Relaxed surfaces of GaAl7Ag4Na4O16 (P1)

Miller indices refer to the conventional cell with roughly a = 10.7 Å, b = 5.5 Å, c = 8.8 Å, alpha = 90.0°, beta = 127.4°, gamma = 90.0°. A slab's termination, or an adsorbate's site, needn't be the most stable one. Unless it was free, the lattice is the bulk crystal's, which may come from another functional.

A (100) slab (8 Ag, 14 Al, 2 Ga, 8 Na and 32 O atoms), relaxed in r2SCAN with the first 30 atoms held:
64
Lattice="5.445 0 0 -0.0091 8.7846 0 0 0 30.8566" pbc="T T F"
O 1.223 2.603 11.693
O 4.237 6.994 11.656
Al 1.702 0.916 11.79
Al 3.753 5.31 11.773
O 3.388 0.86 12.328
O 2.062 5.259 12.297
Al 1.03 3.928 12.833
Al 4.415 8.302 12.819
O 0.672 0.007 12.907
O 4.778 4.409 12.9
Na 3.695 2.586 13.91
Na 1.718 6.952 13.931
O 1.572 3.412 14.424
O 3.867 7.7 14.38
Ag 1.033 1.186 14.95
Ag 4.414 5.512 14.996
O 4.25 1.508 15.861
O 1.218 5.853 15.911
Al 1.696 4.165 16.016
Ga 3.729 8.542 16.013
O 1.959 8.543 16.549
O 3.38 4.115 16.558
Al 4.422 2.782 17.063
O 0.671 3.268 17.144
Al 1.01 7.15 17.078
O 4.752 7.59 17.215
Na 1.727 1.431 18.177
Na 3.686 5.786 18.171
O 3.885 2.215 18.639
O 1.579 6.618 18.653
O 4.311 3.879 7.407
O 1.215 8.246 7.47
Ga 3.707 2.34 7.944
Al 1.717 6.73 7.952
O 3.356 6.476 8.248
O 1.981 2.164 8.255
Al 1.037 0.746 8.595
Al 4.407 5.144 8.581
O 0.645 5.642 8.719
O 4.772 1.158 8.77
Na 1.639 3.837 9.719
Na 3.771 8.16 9.693
O 1.564 0.15 10.205
O 3.911 4.526 10.194
Ag 4.397 2.35 10.832
Ag 1.06 6.765 10.837
Ag 1.012 4.389 19.208
Ag 4.419 8.773 19.231
O 1.236 0.291 20.138
O 4.218 4.682 20.135
Al 3.727 2.993 20.208
Al 1.72 7.389 20.222
O 2.047 2.95 20.776
O 3.391 7.341 20.81
Al 1.033 1.597 21.325
O 4.749 2.049 21.339
Al 4.411 5.983 21.333
O 0.692 6.445 21.351
Na 3.59 0.345 22.404
Na 1.856 4.73 22.396
O 1.507 1.125 22.937
O 3.936 5.493 22.939
Ag 4.594 3.51 23
Ag 0.85 7.921 22.994

A (100) slab (8 Ag, 14 Al, 2 Ga, 8 Na and 32 O atoms), relaxed in r2SCAN with the first 31 atoms held:
64
Lattice="5.445 0 0 -0.0091 8.7846 0 0 0 30.8523" pbc="T T F"
O 1.216 8.175 11.664
Ga 3.736 2.08 11.767
Al 1.694 6.488 11.769
O 1.966 2.081 12.303
O 3.379 6.437 12.312
Al 1.018 0.688 12.832
Al 4.42 5.105 12.816
O 0.669 5.591 12.898
O 4.759 1.128 12.969
Na 1.726 3.754 13.931
Na 3.684 8.109 13.925
O 1.586 0.157 14.407
O 3.884 4.538 14.392
Ag 4.409 2.322 14.991
Ag 1.04 6.717 14.968
O 1.223 2.603 15.897
O 4.237 6.994 15.861
Al 1.702 0.916 15.994
Al 3.753 5.31 15.977
O 3.388 0.86 16.532
O 2.062 5.259 16.502
Al 1.03 3.928 17.038
Al 4.415 8.302 17.024
O 0.672 0.007 17.111
O 4.778 4.409 17.104
Na 3.695 2.586 18.115
Na 1.718 6.952 18.135
O 1.572 3.412 18.629
O 3.867 7.7 18.585
Ag 1.033 1.186 19.154
Ag 4.414 5.512 19.2
O 4.269 0.613 7.408
O 1.194 5.001 7.46
Al 1.715 3.492 7.944
Al 3.734 7.903 7.935
O 3.358 3.251 8.239
O 2.092 7.657 8.227
Al 4.402 1.903 8.537
Al 1.051 6.314 8.56
O 0.644 2.384 8.684
O 4.805 6.797 8.68
Na 3.795 4.983 9.633
Na 1.63 0.567 9.659
O 3.897 1.234 10.133
O 1.547 5.724 10.185
Ag 1.052 3.562 10.788
Ag 4.4 7.88 10.831
O 4.244 3.83 11.63
O 4.24 1.52 20.071
O 1.219 5.868 20.117
Al 1.712 4.182 20.201
Ga 3.71 8.55 20.199
O 3.385 4.139 20.786
O 1.954 8.559 20.791
Al 4.406 2.786 21.308
O 0.686 3.244 21.334
Al 1.029 7.143 21.339
O 4.736 7.557 21.419
Na 1.822 1.528 22.388
Na 3.607 5.852 22.44
O 3.911 2.3 22.909
O 1.556 6.657 22.928
Ag 4.539 0.315 22.963
Ag 0.876 4.682 23.004

A (10-1) slab (8 Ag, 14 Al, 2 Ga, 8 Na and 32 O atoms), relaxed in r2SCAN with the first 30 atoms held:
64
Lattice="5.445 0 0 0.0017 8.7644 0 0 0 30.8164" pbc="T T F"
O 2.071 3.982 11.703
O 3.39 8.394 11.678
Al 3.762 3.463 11.793
Al 1.705 7.858 11.773
O 0.678 0.419 12.338
O 4.787 4.789 12.363
Al 4.429 0.47 12.829
Al 1.039 4.852 12.845
O 1.581 6.523 12.92
O 3.893 2.14 12.958
Na 1.735 1.902 13.836
Na 3.704 6.246 13.854
O 1.232 4.103 14.425
O 4.259 8.413 14.376
Ag 4.418 3.304 14.936
Ag 1.042 7.619 14.928
O 1.975 0.775 15.88
O 3.397 5.178 15.937
Ga 3.745 0.259 16.023
Al 1.711 4.644 16.026
O 4.768 1.67 16.623
O 0.681 5.962 16.606
Al 1.027 1.655 17.084
Al 4.433 6.007 17.101
O 1.595 3.314 17.179
O 3.886 7.672 17.268
Na 3.703 3.071 18.108
Na 1.736 7.437 18.109
O 1.234 0.873 18.644
O 4.255 5.233 18.67
O 3.454 2.75 7.535
O 1.937 6.996 7.506
Al 1.868 2.385 7.926
Ga 3.625 6.782 7.905
O 4.775 8.096 8.103
O 0.718 3.588 8.177
Al 4.482 3.622 8.612
Al 1.006 8.01 8.574
O 1.603 0.889 8.692
O 3.977 5.294 8.832
Na 1.685 5.148 9.54
Na 3.783 0.748 9.581
O 4.266 2.889 10.214
O 1.197 7.307 10.186
Ag 1.033 2.118 10.782
Ag 4.438 6.522 10.831
Ag 1.036 4.401 19.24
Ag 4.441 0.045 19.274
O 3.398 1.959 20.103
O 2.071 6.317 20.104
Al 1.728 1.408 20.239
Al 3.746 5.783 20.254
O 0.69 2.707 20.877
O 4.782 7.087 20.883
Al 4.406 2.73 21.34
Al 1.069 7.11 21.333
O 1.624 0.037 21.366
O 3.857 4.424 21.397
Na 1.943 4.094 22.49
Na 3.516 8.463 22.506
O 4.102 1.972 22.887
O 1.379 6.378 22.891
Ag 0.544 1 23.068
Ag 4.933 5.411 23.085

A (010) slab (8 Ag, 14 Al, 2 Ga, 8 Na and 32 O atoms), relaxed in r2SCAN with the first 32 atoms held:
64
Lattice="8.7644 0 0 2.3282 8.4705 0 0 0 24.392" pbc="T T F"
O 9.184 3.198 10.144
O 5.962 7.465 10.142
Ag 2.117 1.564 10.517
Al 4.852 3.704 10.504
Ag 7.62 5.787 10.504
Al 10.419 7.943 10.488
O 7.31 1.033 10.694
O 4.104 5.284 10.695
O 6.523 3.78 11.045
O 3.315 8.039 11.056
Na 5.109 0.498 11.195
Al 7.858 2.633 11.17
Na 1.903 4.697 11.199
Al 4.644 6.886 11.172
O 9.54 6.741 11.438
O 3.983 2.564 11.537
O 8.395 2.539 12.855
O 5.178 6.799 12.859
Na 0.743 0.5 13.163
Al 3.464 2.656 13.228
Na 6.247 4.716 13.167
Ga 9.024 6.886 13.208
O 7.673 8.131 13.345
O 2.14 3.82 13.358
O 2.905 1.063 13.714
O 8.414 5.239 13.722
Ag 6.518 1.607 13.89
Al 9.235 3.692 13.895
Ag 3.305 5.799 13.881
Al 6.008 7.964 13.893
O 10.436 7.486 14.23
O 4.79 3.226 14.253
Na 0.738 0.298 7.416
O 8.384 2.29 7.459
Na 6.148 4.637 7.466
O 5.046 6.661 7.469
Ag 6.597 1.337 7.903
Ag 3.325 5.586 7.947
O 7.595 8.041 7.92
O 2.068 3.771 7.959
O 8.292 5.084 8.119
O 2.83 0.961 8.164
Al 3.26 2.594 8.255
Ga 8.799 6.773 8.266
Al 9.119 3.521 8.383
Al 5.888 7.826 8.391
O 4.773 3.133 8.823
O 10.396 7.361 8.799
O 9.161 3.108 15.574
O 5.939 7.365 15.567
Al 4.74 3.565 16.011
Al 10.305 7.803 15.998
Al 7.65 2.566 16.149
O 7.225 0.928 16.244
O 4.011 5.173 16.248
Al 4.436 6.81 16.151
Ag 7.715 5.566 16.427
Ag 2.175 1.333 16.471
O 6.455 3.735 16.463
O 3.245 7.979 16.485
Na 5.069 0.366 16.889
O 3.922 2.372 16.919
Na 1.855 4.592 16.89
O 9.476 6.589 16.864

A (01-1) slab (12 Ag, 21 Al, 3 Ga, 12 Na and 48 O atoms), relaxed in r2SCAN with the first 34 atoms held:
96
Lattice="10.319 0 0 4.8562 9.1287 0 0 0 27.6871" pbc="T T F"
Ag 10.744 3.33 11.695
Ag 8.012 7.85 11.701
O 1.953 0.719 12.149
O 9.468 5.287 12.225
Ga 0.215 0.116 12.257
Al 7.801 4.695 12.278
O 9.459 1.581 12.564
O 6.746 6.077 12.595
Al 5.739 0.335 12.796
Al 3.003 4.883 12.804
O 4.549 1.63 12.927
O 12.123 6.172 12.931
Al 2.839 1.689 13.327
O 2.285 3.356 13.292
O 9.883 7.933 13.281
Al 10.417 6.259 13.351
O 7.582 3.479 13.527
O 4.823 7.999 13.574
O 7.083 0.682 13.897
Al 8.334 1.927 13.873
O 4.348 5.223 13.904
Al 5.611 6.456 13.884
Na 5.454 3.208 14.36
Na 13.008 7.764 14.392
O 2.593 1.046 14.954
Na 10.999 3.451 14.963
O 10.224 5.698 15.016
Na 8.279 7.98 14.975
O 9.189 2.013 15.414
O 6.462 6.547 15.426
Ag 0.468 0.244 15.513
Ag 8.1 4.814 15.497
Ag 6.03 0.445 15.992
Ag 3.299 5.054 15.986
Ag 5.013 6.105 7.575
O 14.341 8.093 7.841
O 6.593 3.593 7.959
O 3.834 4.272 8.258
O 11.464 9.061 8.268
Al 5.055 3.092 8.384
Ga 12.661 7.803 8.359
O 9.265 4.539 8.68
O 6.582 9.105 8.669
Al 10.257 3.206 8.94
Al 0.013 0.005 8.992
O 9.704 1.624 8.988
Al 7.561 4.55 9.022
O 6.958 6.215 8.95
Al 7.579 7.789 8.986
O 4.63 1.691 9.23
O 12.262 6.264 9.164
Al 2.735 4.749 9.535
Al 5.483 0.199 9.555
O 11.81 3.509 9.573
O 9.15 8.022 9.582
Na 2.562 1.568 10.093
Na 10.197 6.074 10.112
O 4.577 8.463 10.616
Na 8.075 1.696 10.679
O 7.332 4.002 10.697
Na 5.354 6.249 10.792
O 6.305 0.271 11.105
O 3.558 4.821 11.089
Ag 12.812 7.68 11.348
Ag 5.278 3.129 11.367
O 4.821 2.442 16.385
O 12.364 7.046 16.431
Ga 3.093 1.827 16.595
Al 10.713 6.418 16.591
O 1.988 3.283 16.758
O 9.614 7.782 16.837
Al 8.617 2.092 17.089
O 7.405 3.38 17.121
Al 5.853 6.571 17.123
O 4.698 7.907 17.214
O 7.919 0.546 17.511
Al 5.707 3.375 17.637
O 5.101 5.048 17.571
Al 13.292 7.99 17.642
O 2.777 0.501 17.796
O 10.53 5.208 17.817
Al 8.47 8.13 18.136
O 9.919 2.482 18.171
Al 11.254 3.635 18.166
O 7.233 6.832 18.186
Na 8.453 4.808 18.586
Na 0.673 0.522 18.654
O 5.674 2.661 19.218
Na 3.368 5.341 19.336
O 13.101 7.45 19.281
Na 6.829 0.858 19.523
Ag 3.654 2.601 19.625
O 12.176 3.581 19.633
Ag 11.077 7.302 19.676
O 9.131 8.04 19.774
Ag 7.403 7.063 20.567

A (011) slab (12 Ag, 21 Al, 3 Ga, 12 Na and 48 O atoms), relaxed in r2SCAN with the first 34 atoms held:
96
Lattice="10.3172 0 0 4.8457 9.1234 0 0 0 27.7389" pbc="T T F"
Ag 4.117 2.423 11.74
Ag 11.668 6.987 11.704
Ag 8.948 2.252 12.278
O 7.288 3.978 12.319
Ag 6.222 6.775 12.257
O 4.649 8.551 12.359
O 11.088 3.076 12.728
Na 9.098 5.419 12.732
O 8.352 7.659 12.741
Na 1.555 0.868 12.756
Na 6.302 0.633 13.344
Na 3.573 5.157 13.34
O 12.807 7.2 13.736
O 5.163 2.663 13.831
Al 6.446 3.878 13.867
Al 14.054 8.444 13.866
O 8.435 0.856 14.226
O 5.709 5.43 14.239
Al 11.252 3.652 14.389
O 10.645 5.303 14.426
Al 8.51 8.25 14.397
O 3.1 0.792 14.46
O 2.636 3.614 14.831
O 10.213 8.252 14.842
Al 3.83 2.314 14.944
Ga 11.434 6.875 14.933
O 7.58 3.449 15.141
O 4.847 8.027 15.163
Al 8.648 2.083 15.466
O 10.316 2.672 15.517
Al 5.915 6.66 15.477
O 7.578 7.265 15.526
Ag 1.245 0.705 16.034
Ag 8.796 5.268 15.999
Ag 8.829 0.046 8.097
Ag 4.537 0.078 8.071
O 2.765 1.163 8.089
Ag 12.102 4.469 8.052
O 10.195 5.282 8.132
Na 4.456 2.774 8.261
O 6.675 0.157 8.474
O 3.783 4.799 8.469
Na 11.635 7.068 8.556
Na 9.408 2.97 8.694
Na 6.517 6.827 9.034
O 5.286 8.93 9.319
Al 1.781 1.051 9.5
O 7.963 4.466 9.585
Al 9.316 5.566 9.605
O 8.677 7.18 9.893
O 11.27 2.542 9.957
Al 6.573 0.863 10.102
Al 3.798 5.369 10.099
O 5.94 2.509 10.157
O 13.481 7.033 10.182
Al 6.669 4.039 10.639
O 5.481 5.361 10.65
Ga 14.321 8.601 10.641
O 8.243 0.855 10.677
O 2.778 0.568 10.913
O 10.427 5.174 10.952
Al 11.517 3.794 11.144
Al 8.785 8.392 11.142
O 2.861 4.403 11.285
O 10.442 9.028 11.261
Ag 6.124 0.593 16.407
Ag 3.4 5.105 16.382
O 4.406 2.248 16.63
O 12.052 6.804 16.715
Na 6.171 3.683 17.014
Na 13.784 8.261 16.954
O 8.211 1.374 17.055
O 5.468 5.974 17.067
Na 11.024 3.515 17.588
Na 8.33 8.081 17.618
O 2.369 0.889 18.135
O 9.943 5.444 18.081
Al 3.604 2.156 18.193
Al 11.161 6.703 18.232
O 2.766 3.651 18.536
O 10.389 8.217 18.625
Al 8.415 1.981 18.715
Al 5.654 6.554 18.734
Al 0.81 0.659 18.76
O 7.693 3.564 18.762
Ga 8.326 5.195 18.803
O 5.025 8.211 18.796
O 10.124 1.975 19.066
O 7.361 6.631 19.108
Al 5.906 0.58 19.365
O 4.733 1.763 19.427
Al 3.157 5.06 19.382
O 12.222 6.204 19.536
O 7.526 0.9 19.785
O 4.689 5.592 19.795
Ag 13.401 8.062 20.164
